Relaxed structures from a DFT study of an N vacancy near the interface of Si3N4 on the polar faces of GaN

They can include metastable forms and reference structures, such as a clean host or a free molecule. Learned potentials proposed many of the starting structures, and made any amorphous part.

A periodic cell (Ga150H42N291Si100, net moment 1 μB), relaxed in HSE06:
583
Lattice="11.0371 11.4701 0 -11.9201 11.4701 0 -0.2932 -0.2245 23.9293" pbc="T T T"
H -4.201 10.272 0.039
H 7.26 10.281 0.021
N -1.761 12.685 0.448
N 9.737 12.686 0.44
N 0.039 6.61 0.529
N -0.403 18.089 0.543
N -2.28 4.383 0.674
N -2.728 15.872 0.688
N 0.791 3.542 0.805
N 2.171 8.843 0.837
N -0.937 9.622 0.793
N -7.181 11.106 0.767
N 4.307 11.078 0.775
N -4.906 13.423 0.811
N 6.557 13.425 0.816
N -8.046 14.141 0.768
N 3.395 14.17 0.839
N 0.319 15.022 0.838
N -5.768 16.447 0.791
N 5.7 16.438 0.761
N 1.733 20.32 0.842
N -1.372 21.096 0.792
N 3.074 5.764 0.879
N -3.167 7.343 0.931
N -6.209 8.071 0.912
N 5.275 8.072 0.905
N -10.226 11.891 0.853
N 1.246 11.888 0.864
N 2.621 17.234 0.884
N -3.604 18.821 0.936
N -4.056 10.389 1.028
N 7.426 10.394 1.009
Ga 8.307 13.952 1.243
Ga -1.337 7.822 1.349
Ga -2.243 10.959 1.331
Ga 9.242 10.962 1.318
Ga -3.17 13.964 1.26
Ga 0.414 1.669 1.356
Ga 2.619 4.05 1.419
Ga -0.504 4.848 1.395
Ga 4.765 6.255 1.425
Ga 1.79 7.011 1.359
Ga 0.845 10.167 1.398
Ga -5.39 11.732 1.443
Ga 6.094 11.729 1.445
Ga -8.541 12.373 1.45
Ga -0.036 13.137 1.362
Ga -6.22 14.625 1.394
Ga 5.252 14.632 1.408
Ga -0.96 16.338 1.419
Ga 4.319 17.722 1.416
Ga 1.35 18.495 1.365
Ga -1.774 19.302 1.355
Ga 0.41 21.643 1.394
Ga -3.618 5.544 1.451
Ga -7.556 9.344 1.49
Ga 3.922 9.328 1.495
Ga 2.936 12.359 1.457
Ga 2.142 15.543 1.466
Ga -4.057 17.028 1.474
Ga -4.474 8.599 1.573
Ga 7.009 8.608 1.567
N 0.361 1.734 3.333
N -0.5 4.819 3.32
N 1.697 7.079 3.346
N -1.367 7.836 3.312
N -2.253 10.93 3.308
N 9.226 10.931 3.299
N -0.084 13.204 3.341
N -3.115 13.97 3.276
N 8.362 13.966 3.265
N -0.946 16.297 3.341
N -1.807 19.31 3.318
N 2.584 3.985 3.377
N -3.595 5.538 3.374
N 4.823 6.311 3.391
N -7.562 9.362 3.412
N 3.914 9.357 3.414
N 0.818 10.113 3.369
N -5.382 11.659 3.4
N 6.096 11.657 3.4
N -8.44 12.414 3.402
N 3.037 12.41 3.407
N -6.26 14.722 3.361
N 5.215 14.724 3.369
N 2.131 15.463 3.41
N -4.034 17.015 3.392
N 4.38 17.779 3.388
N 1.256 18.554 3.354
N 0.379 21.588 3.368
N -4.47 8.603 3.475
N 7.009 8.607 3.47
Ga 0.817 3.502 3.983
Ga -2.257 4.258 3.973
Ga 3.029 5.791 3.965
Ga -0.046 6.588 4.008
Ga -3.121 7.323 4.018
Ga 2.126 8.85 4.02
Ga -0.945 9.636 3.98
Ga -4.02 10.42 4.011
Ga 7.462 10.423 4.008
Ga -10.232 11.916 3.983
Ga 1.244 11.913 3.986
Ga -1.824 12.7 3.998
Ga 9.656 12.701 3.989
Ga -4.903 13.459 3.954
Ga 6.576 13.459 3.951
Ga -8.011 14.197 4.024
Ga 3.463 14.197 4.028
Ga 0.365 14.972 4
Ga -2.7 15.732 3.989
Ga -5.811 16.49 4.018
Ga 5.668 16.492 4.018
Ga 2.588 17.269 3.98
Ga -0.486 18.066 4.02
Ga -3.561 18.801 4.024
Ga 1.688 20.327 4.021
Ga -1.383 21.112 3.979
Ga -6.247 8.077 4.059
Ga 5.234 8.078 4.06
Ga -7.13 11.154 4.056
Ga 4.349 11.15 4.056
N 0.815 3.507 5.943
N -2.259 4.27 5.928
N 3.024 5.798 5.937
N -0.949 9.641 5.94
N -4.909 13.452 5.93
N 6.569 13.453 5.927
N -2.7 15.74 5.94
N 2.584 17.27 5.948
N -1.388 21.114 5.939
N -1.381 1.22 5.954
N -0.064 6.576 5.957
N -3.133 7.338 5.96
N -6.25 8.091 5.995
N 5.231 8.092 5.994
N -9.344 8.871 5.972
N 2.133 8.869 5.969
N -4.023 10.409 5.964
N 7.458 10.411 5.96
N -7.132 11.156 6.001
N 4.346 11.155 6
N -10.228 11.924 5.959
N 1.248 11.922 5.961
N -1.825 12.688 5.962
N -8.014 14.208 5.976
N 3.463 14.208 5.979
N 0.37 14.976 5.957
N -5.801 16.497 5.961
N 5.678 16.498 5.961
N -0.503 18.048 5.967
N -3.572 18.811 5.964
Ga 0.384 1.729 6.617
Ga -2.712 2.489 6.581
Ga 2.58 4.019 6.594
Ga -0.495 4.783 6.585
Ga -3.59 5.546 6.563
Ga 4.785 6.294 6.593
Ga 1.714 7.078 6.586
Ga -1.373 7.87 6.601
Ga -4.473 8.619 6.578
Ga 7.008 8.622 6.577
Ga -7.581 9.368 6.615
Ga 3.896 9.367 6.61
Ga -10.666 10.148 6.619
Ga 0.811 10.145 6.618
Ga -2.261 10.905 6.614
Ga 9.22 10.909 6.61
Ga -5.358 11.675 6.601
Ga 6.122 11.676 6.597
Ga -8.47 12.432 6.62
Ga 3.007 12.431 6.62
Ga -0.059 13.197 6.625
Ga -3.155 13.958 6.588
Ga -6.243 14.709 6.59
Ga 5.236 14.709 6.59
Ga 2.138 15.49 6.599
Ga -0.936 16.255 6.595
Ga -4.032 17.019 6.565
Ga 4.345 17.765 6.6
Ga 1.276 18.552 6.595
Ga -1.812 19.344 6.604
N -2.719 2.497 8.536
N -0.487 4.79 8.539
N -3.599 5.564 8.502
N -6.69 6.287 8.549
N 4.788 6.288 8.542
N 1.715 7.087 8.53
N -4.483 8.626 8.524
N 6.999 8.628 8.521
N 3.891 9.357 8.55
N -3.162 13.966 8.543
N -6.252 14.706 8.543
N 5.226 14.707 8.543
N -0.927 16.26 8.547
N -4.039 17.035 8.502
N 1.277 18.558 8.539
N 0.39 1.728 8.592
N 2.577 4.018 8.553
N -1.372 7.902 8.552
N -7.586 9.357 8.556
N -10.661 10.148 8.591
N 0.815 10.146 8.59
N -2.266 10.907 8.576
N 9.216 10.909 8.572
N -5.372 11.664 8.565
N 6.108 11.665 8.56
N -8.472 12.435 8.578
N 3.005 12.435 8.576
N -0.054 13.197 8.598
N 2.136 15.489 8.559
N -1.809 19.374 8.554
Ga -2.273 4.3 9.127
Ga -0.055 6.6 9.137
Ga -3.146 7.353 9.123
Ga -6.245 8.08 9.144
Ga 5.235 8.083 9.134
Ga -2.714 15.77 9.13
Ga -0.493 18.07 9.142
Ga -3.584 18.824 9.121
Ga -1.391 1.229 9.192
Ga 0.833 3.515 9.235
Ga -5.351 5.016 9.159
Ga 3.012 5.801 9.191
Ga -9.345 8.859 9.224
Ga 2.132 8.857 9.218
Ga -4.038 10.396 9.193
Ga 7.445 10.399 9.187
Ga -7.158 11.141 9.182
Ga 4.32 11.141 9.174
Ga -1.834 12.697 9.196
Ga -4.928 13.448 9.192
Ga 6.553 13.449 9.186
Ga -8.023 14.221 9.212
Ga 3.456 14.22 9.214
Ga 0.393 14.983 9.241
Ga -5.791 16.487 9.153
Ga 2.573 17.269 9.202
Ga -0.934 9.676 9.283
Ga -10.212 11.912 9.28
Ga 1.265 11.91 9.279
Ga -1.372 21.15 9.284
N -3.142 7.38 11.04
N -3.575 18.848 11.036
N -1.414 1.246 11.134
N -2.283 4.343 11.053
N -5.339 4.985 11.112
N 3.002 5.809 11.136
N -0.066 6.638 11.059
N -6.237 8.045 11.084
N 5.248 8.053 11.07
N -7.198 11.092 11.121
N 4.281 11.093 11.111
N -1.86 12.713 11.139
N -2.722 15.812 11.056
N -5.779 16.457 11.104
N 2.563 17.274 11.15
N -0.5 18.106 11.063
N 0.824 3.532 11.231
N -9.337 8.835 11.184
N 2.142 8.835 11.177
N -4.055 10.395 11.167
N 7.431 10.398 11.158
N -4.93 13.433 11.163
N 6.552 13.434 11.155
N -8.026 14.231 11.169
N 3.454 14.228 11.17
N 0.386 14.999 11.238
N -0.929 9.742 11.319
N -10.202 11.898 11.262
N 1.274 11.897 11.258
N -1.366 21.214 11.32
Ga -2.705 2.567 11.698
Ga -0.522 4.871 11.652
Ga -3.61 5.625 11.718
Ga -6.683 6.249 11.714
Ga 4.797 6.259 11.688
Ga -1.396 7.898 11.736
Ga -4.487 8.587 11.712
Ga 7 8.589 11.7
Ga 3.929 9.283 11.741
Ga -5.446 11.63 11.731
Ga 6.035 11.63 11.716
Ga -3.148 14.036 11.7
Ga -0.959 16.338 11.654
Ga -4.05 17.095 11.716
Ga -1.829 19.367 11.733
Ga 0.354 1.715 11.844
Ga 1.669 7.055 11.815
Ga -7.552 9.28 11.752
Ga -0.089 13.182 11.845
Ga -6.257 14.693 11.773
Ga 5.224 14.687 11.774
Ga 1.233 18.524 11.822
Ga 2.599 4.059 11.909
Ga -2.354 11 11.863
Ga 9.129 11.004 11.862
Ga -8.431 12.436 11.86
Ga 3.047 12.432 11.858
Ga 2.163 15.522 11.923
Ga -10.551 10.108 12.014
Ga 0.925 10.107 12.006
H 0.222 1.522 13.39
H -8.178 12.595 13.446
H 3.295 12.581 13.443
H -0.227 12.986 13.39
N -2.531 2.955 13.549
N -0.692 5.208 13.586
N -3.404 5.78 13.636
N -6.469 6.094 13.613
N 5.013 6.115 13.58
N -1.504 7.824 13.635
N -4.514 8.284 13.606
N 6.984 8.283 13.591
N -5.818 11.49 13.57
N 5.668 11.488 13.551
N -2.974 14.424 13.552
N -1.124 16.671 13.589
N -3.837 17.247 13.632
N -1.927 19.287 13.63
N 1.382 7.141 13.738
N 4.05 8.687 13.736
N 0.955 18.607 13.745
N 2.93 4.302 13.785
N -7.431 8.675 13.752
N 2.504 15.743 13.803
N 8.588 11.475 13.94
N -6.356 14.617 13.876
N 5.131 14.599 13.874
H -0.026 4.545 14.009
N -9.909 9.822 13.98
N 1.552 9.822 13.963
N -2.909 11.473 13.956
H -0.46 16.007 14.012
Si -2.331 4.578 14.077
H -7.221 9.609 14.131
H 4.253 9.622 14.119
H -5.388 14.879 14.095
H 6.1 14.854 14.093
Si -2.766 16.046 14.078
Si -3.097 7.422 14.161
Si -5.999 7.606 14.204
Si 5.492 7.619 14.185
Si -3.521 18.888 14.15
Si -0.237 6.846 14.265
Si -7.391 16.147 14.335
Si -0.663 18.308 14.266
Si 4.106 16.109 14.365
H 0.449 2.663 14.459
Si 2.372 8.347 14.475
H -2.167 10.979 14.501
H 9.326 10.982 14.489
H 0.006 14.122 14.467
Si 1.935 19.809 14.497
Si 6.963 11.187 14.621
Si -6.316 12.824 14.591
Si 5.169 12.811 14.586
Si -4.53 11.192 14.65
Si -3.081 13.192 14.716
Si 8.401 13.192 14.715
N 0.549 3.407 15.152
N 0.108 14.867 15.158
Si 2.164 3.935 15.261
Si -10.563 10.61 15.28
Si 0.88 10.593 15.264
N -4.663 12.863 15.299
N 6.822 12.851 15.287
Si 1.729 15.377 15.273
N -10.379 12.288 15.547
N 1.071 12.268 15.525
N -2.281 4.324 15.741
N -0.82 10.648 15.688
N -2.715 15.8 15.744
N -1.229 22.132 15.691
N -8.556 14.244 15.833
N -1.372 1.84 15.91
N -5.806 7.665 15.915
N 5.693 7.663 15.896
N -3.04 7.872 15.869
N 6.591 10.182 15.925
N 4.219 11.943 15.902
N -7.262 11.964 15.922
N -1.822 13.311 15.914
N 2.917 14.209 15.853
N -3.448 19.334 15.858
N -0.419 6.795 16.013
N -4.904 10.207 15.978
N -0.829 18.261 16.015
N 4.66 4.901 16.054
N 4.256 16.292 16.097
Si -0.87 3.465 16.168
N -8.68 8.033 16.192
N 2.8 8.05 16.16
Si -1.308 14.933 16.174
Si -0.088 0.817 16.295
Si -0.551 12.273 16.295
Si 2.577 12.645 16.283
Si -8.879 12.685 16.292
H -2.445 5.105 16.36
N 1.919 5.27 16.401
Si 7.04 8.596 16.435
H -2.871 16.59 16.354
N 1.501 16.72 16.404
Si -4.469 8.603 16.461
Si -1.702 7.586 16.902
Si -7.113 7.924 16.928
Si 4.374 7.952 16.884
N -10.18 10.032 16.921
N 1.264 10.012 16.903
Si -6.252 10.877 16.948
Si 5.275 10.872 16.915
H -5.452 13.625 16.944
Si -7.386 14.883 16.935
Si -2.105 19.069 16.898
Si 4.083 14.801 16.992
H 5.969 13.525 17.08
Si 3.415 5.442 17.189
Si 0.461 5.758 17.152
Si 2.995 16.856 17.204
Si 0.047 17.221 17.157
Si -0.386 10.194 17.309
Si -0.793 21.685 17.313
N 4.235 9.592 17.512
N -0.425 4.218 17.609
Si -8.98 9.146 17.628
Si 2.501 9.162 17.599
N -7.26 9.582 17.557
N -6.145 13.976 17.614
N -0.859 15.686 17.615
N 5.236 13.816 17.73
H -4.685 6.026 17.84
H -5.098 17.555 17.832
N -1.217 8.919 17.944
N 2.146 12.816 17.929
N -1.602 20.394 17.942
N -0.113 0.335 18.012
N -0.613 11.779 18.016
N -9.222 12.857 17.961
N -2.102 6.428 18.088
N 4.043 6.737 18.092
N 7.093 8.778 18.149
N -2.503 17.92 18.091
N 3.623 18.146 18.12
N 3.513 4.042 18.179
N -4.473 8.773 18.179
N 6.41 11.586 18.174
N 3.046 15.466 18.211
N -5.228 11.596 18.28
H 1.602 12.074 18.341
H -9.739 12.103 18.39
N 0.574 6.758 18.58
N 0.173 18.215 18.59
H -3.231 13.643 18.744
Si -3.565 5.963 18.794
H 8.286 13.593 18.773
Si -3.977 17.495 18.786
Si -4.212 10.362 18.943
Si 7.393 10.369 18.877
Si 2.227 14.185 18.948
Si -9.253 14.267 18.941
Si -1.872 15.37 19.05
N -1.813 2.199 19.149
Si -1.41 3.876 19.054
Si -6.055 12.954 19.059
N -2.293 13.69 19.123
Si 5.458 12.724 19.152
N -3.129 4.398 19.329
N 2.097 8.841 19.332
N -3.569 15.931 19.341
Si -1.07 0.688 19.435
Si -0.936 6.519 19.372
N -9.329 8.806 19.371
Si -1.597 12.153 19.422
Si -1.34 17.99 19.383
N -2.569 10.68 19.503
N 9.008 10.68 19.499
Si -1.42 9.3 19.642
Si -1.779 20.776 19.647
Si -5.011 8.088 19.742
Si 6.51 8.143 19.715
Si 4.256 6.328 19.811
Si 3.822 17.625 19.826
N 1.224 3.016 19.9
Si 1.578 7.261 19.929
N 4.524 11.386 19.942
N 0.845 14.475 19.968
Si 1.175 18.699 19.951
N -0.564 4.988 20.071
N 3.368 13.736 20.126
N -0.991 16.446 20.075
N 2.55 5.867 20.247
N -3.992 6.827 20.242
N 4.992 16.297 20.171
N -6.51 16.47 20.189
N -4.413 18.347 20.245
N -1.612 7.772 20.322
N 4.896 7.959 20.255
N 6.66 9.767 20.314
N -8.268 13.944 20.28
N -5.577 14.071 20.312
N 2.109 17.269 20.274
N -2.009 19.254 20.326
Si -4.363 4.002 20.434
N -6.592 7.743 20.367
N -4.913 9.705 20.357
N -9.588 11.75 20.431
N 5.972 13.895 20.378
Si -4.83 15.617 20.444
N 1.676 11.772 20.503
Si -7.879 12.26 20.546
Si 1.101 4.639 20.591
N -0.056 9.883 20.576
Si -9.707 10.039 20.609
Si 1.697 10.048 20.573
Si 0.671 16.098 20.617
N -0.42 21.363 20.585
Si 4.785 9.747 20.791
Si 3.314 12.17 20.8
Si 4.47 14.771 20.777
Si -7.066 14.949 20.766
Si 1.255 1.557 21.003
Si -6.873 9.386 21.006
N -0.394 0.908 21.13
H -0.405 10.697 21.095
N -0.962 12.387 21.139
Si 0.666 13.05 21.053
H -0.78 22.175 21.104
Si -2.806 7.339 21.471
N 0.677 7.35 21.54
H 0.119 8.201 21.495
Si -3.217 18.85 21.473
N 0.262 18.798 21.546
H -0.256 19.674 21.504
N 3.136 9.886 21.66
N -8.457 9.698 21.865
Si -4.278 10.03 21.936
Si 7.275 10.095 21.913
N 7.973 11.741 22.132
N -4.104 4.261 22.17
N -3.6 11.7 22.188
N -4.55 15.802 22.18
N 0.782 4.804 22.303
N -3.32 8.691 22.335
N 8.204 8.742 22.328
N -7.69 12.368 22.316
N 0.318 16.272 22.325
N -1.934 5.997 22.355
N 5.536 10.153 22.39
H 7.174 12.314 22.422
N -7.353 15.123 22.444
N 4.086 15.069 22.425
N -2.369 17.495 22.363
Si -1.617 1.233 22.494
N 1.736 2.27 22.499
N -1.329 3.002 22.507
H -5.974 6.08 22.549
N -6.01 9.987 22.467
N 3.62 12.39 22.472
Si -2.145 12.697 22.514
N 1.22 13.748 22.538
N -1.815 14.48 22.53
H 5.51 6.131 22.606
Si -0.168 6.207 22.634
H -4.379 12.235 22.59
Si -0.605 17.688 22.647
Si -2.494 4.361 22.829
Si -2.945 15.864 22.841
Si -7.457 10.802 22.945
Si 5.357 16.159 22.941
Si 0.422 3.309 23.009
Si 4.054 10.816 22.954
Si -8.418 13.818 22.951
Si 2.976 13.854 23.048
Si -0.077 14.796 23.046
Si -6.109 16.203 22.977
H 1.932 8.626 23.747
H -1.294 9.388 23.704
H -1.733 20.855 23.703
H -6.452 7.917 23.826
H 5.022 7.896 23.817
H 1.513 20.12 23.751
H -3.517 7.291 23.853
H -3.949 18.747 23.856
